Relaxed structures: Fm-3m CaS(100) on Pa-3 SrN2O6(100)

4 cells of CaS(100) on 1 of SrN2O6(100), with [01-1] along [010]; the film is strained by −4.4% and −4.4% in the plane and +1.5% along its normal. The learned potential PET-MAD placed the film on the substrate, for up to three pairs of terminations. DFT then relaxed up to 6 Å on each side of the interface, with the rest of the substrate held and the rest of the film rigid, and the same atoms of each slab alone.

The interface (28 Ca, 20 N, 60 O, 28 S and 10 Sr atoms), relaxed in r2SCAN+rVV10:
146
Lattice="7.684 0 0 0 7.684 0 0 0 53.76" pbc="T T F"
O 5.632 3.276 7.303
O 5.904 7.111 7.3
O 7.386 2.014 7.536
O 4.137 5.858 7.543
N 6.281 2.42 7.913
N 5.249 6.258 7.916
O 5.785 1.939 8.995
O 5.745 5.778 8.998
Sr 7.615 0.006 9.238
O 2.247 1.552 9.214
Sr 3.914 3.849 9.24
O 1.594 5.395 9.218
N 2.687 1.147 10.316
N 1.154 4.989 10.321
O 2.175 0.143 10.862
O 3.623 1.745 10.881
O 1.659 3.982 10.863
O 0.217 5.588 10.886
O 5.991 0.169 11.348
O 7.496 1.721 11.396
O 5.527 4.004 11.355
O 4.031 5.565 11.395
N 6.476 1.188 11.884
N 5.048 5.03 11.884
O 5.94 1.676 12.902
O 5.586 5.518 12.902
Sr 3.842 0 13.07
Sr 0 3.842 13.07
O 2.098 2.166 13.239
O 1.744 6.008 13.239
N 2.646 2.646 14.266
N 1.195 6.488 14.266
O 3.674 2.098 14.746
O 0.168 5.94 14.746
O 2.166 3.674 14.814
O 1.676 7.516 14.814
O 7.516 2.098 15.237
O 6.008 3.674 15.168
O 4.011 5.94 15.237
O 5.518 7.516 15.168
N 6.488 2.646 15.717
N 5.037 6.488 15.717
O 5.94 2.166 16.744
O 5.586 6.008 16.744
Sr 0 0 16.912
Sr 3.842 3.842 16.912
O 2.098 1.676 17.081
O 1.744 5.518 17.081
N 2.646 1.195 18.108
N 1.195 5.037 18.108
O 3.674 1.744 18.588
O 0.168 5.586 18.588
O 2.166 0.168 18.656
O 1.676 4.011 18.656
O 6.008 0.168 19.01
O 5.518 4.011 19.01
O 7.516 1.744 19.079
O 4.011 5.586 19.079
N 6.488 1.195 19.559
N 5.037 5.037 19.559
O 5.94 1.676 20.586
O 5.586 5.518 20.586
Sr 3.842 0 20.754
Sr 0 3.842 20.754
O 2.121 2.169 20.928
O 1.707 5.983 20.951
N 2.65 2.651 21.957
N 1.228 6.475 22.002
O 3.691 2.113 22.419
O 2.15 3.645 22.511
O 1.718 7.508 22.485
O 0.25 5.912 22.563
O 7.491 1.856 22.811
O 6.179 3.577 22.938
O 4.004 5.672 22.953
O 5.329 7.39 22.985
N 6.622 2.501 23.407
N 4.919 6.314 23.493
O 6.161 2.079 24.508
Sr 4.073 3.541 24.642
O 5.448 5.882 24.551
O 1.845 2.131 24.693
Sr 7.483 7.534 24.683
O 2.205 6.653 25.039
N 1.923 5.714 25.81
N 2.005 1.687 25.859
O 0.727 5.537 26.147
O 2.828 4.959 26.24
O 3.146 1.722 26.363
O 1.018 1.228 26.468
S 5.811 3.219 28.386
S 5.853 7.074 28.363
Ca 3.887 1.293 28.706
Ca 0.081 5.128 28.666
Ca 3.896 5.14 28.723
Ca 0.098 1.302 28.758
S 2.003 7.037 28.822
S 1.98 3.225 28.874
Ca 5.834 3.21 31.546
S 0.054 1.287 31.588
S 3.933 1.286 31.575
Ca 1.994 3.212 31.606
S 0.05 5.131 31.564
S 3.937 5.133 31.575
Ca 1.994 7.046 31.588
Ca 5.838 7.051 31.55
Ca 0.075 1.284 34.455
Ca 3.917 1.284 34.455
S 1.996 3.205 34.455
S 5.838 3.205 34.455
Ca 0.075 5.126 34.455
Ca 3.917 5.126 34.455
S 1.996 7.047 34.455
S 5.838 7.047 34.455
S 0.075 1.284 37.338
S 3.917 1.284 37.338
Ca 1.996 3.205 37.338
Ca 5.838 3.205 37.338
S 0.075 5.126 37.338
S 3.917 5.126 37.338
Ca 1.996 7.047 37.338
Ca 5.838 7.047 37.338
Ca 0.075 1.284 40.222
Ca 3.917 1.284 40.222
S 1.996 3.205 40.222
S 5.838 3.205 40.222
Ca 0.075 5.126 40.222
Ca 3.917 5.126 40.222
S 1.996 7.047 40.222
S 5.838 7.047 40.222
S 0.077 1.285 43.082
S 3.919 1.285 43.082
Ca 1.999 3.206 43.115
Ca 5.841 3.206 43.115
S 0.077 5.127 43.082
S 3.919 5.127 43.082
Ca 1.999 7.048 43.115
Ca 5.841 7.048 43.115
Ca 0.078 1.283 45.922
Ca 3.92 1.283 45.922
Ca 0.078 5.125 45.922
Ca 3.92 5.125 45.922
S 1.999 3.204 46.011
S 5.841 3.204 46.011
S 1.999 7.046 46.011
S 5.841 7.046 46.011

The strained slab of Fm-3m CaS(100) alone (28 Ca and 28 S atoms), relaxed in r2SCAN+rVV10:
56
Lattice="7.684 0 0 0 7.684 0 0 0 30.72" pbc="T T F"
S 2.139 3.091 6.682
S 5.981 3.091 6.682
S 2.139 6.933 6.682
S 5.981 6.933 6.682
Ca 0.218 1.17 6.781
Ca 4.06 1.17 6.781
Ca 0.218 5.012 6.781
Ca 4.06 5.012 6.781
S 0.217 1.171 9.604
S 4.059 1.171 9.604
Ca 2.138 3.092 9.582
Ca 5.98 3.092 9.582
S 0.217 5.013 9.604
S 4.059 5.013 9.604
Ca 2.138 6.934 9.582
Ca 5.98 6.934 9.582
Ca 0.217 1.172 12.473
Ca 4.059 1.172 12.473
S 2.138 3.093 12.473
S 5.98 3.093 12.473
Ca 0.217 5.014 12.473
Ca 4.059 5.014 12.473
S 2.138 6.935 12.473
S 5.98 6.935 12.473
S 0.217 1.172 15.357
S 4.059 1.172 15.357
Ca 2.138 3.093 15.357
Ca 5.98 3.093 15.357
S 0.217 5.014 15.357
S 4.059 5.014 15.357
Ca 2.138 6.935 15.357
Ca 5.98 6.935 15.357
Ca 0.217 1.172 18.241
Ca 4.059 1.172 18.241
S 2.138 3.093 18.241
S 5.98 3.093 18.241
Ca 0.217 5.014 18.241
Ca 4.059 5.014 18.241
S 2.138 6.935 18.241
S 5.98 6.935 18.241
S 0.22 1.173 21.101
S 4.062 1.173 21.101
Ca 2.141 3.094 21.134
Ca 5.983 3.094 21.134
S 0.22 5.015 21.101
S 4.062 5.015 21.101
Ca 2.141 6.936 21.134
Ca 5.983 6.936 21.134
Ca 0.22 1.171 23.94
Ca 4.062 1.171 23.94
Ca 0.22 5.013 23.94
Ca 4.062 5.013 23.94
S 2.142 3.092 24.029
S 5.984 3.092 24.029
S 2.142 6.934 24.029
S 5.984 6.934 24.029
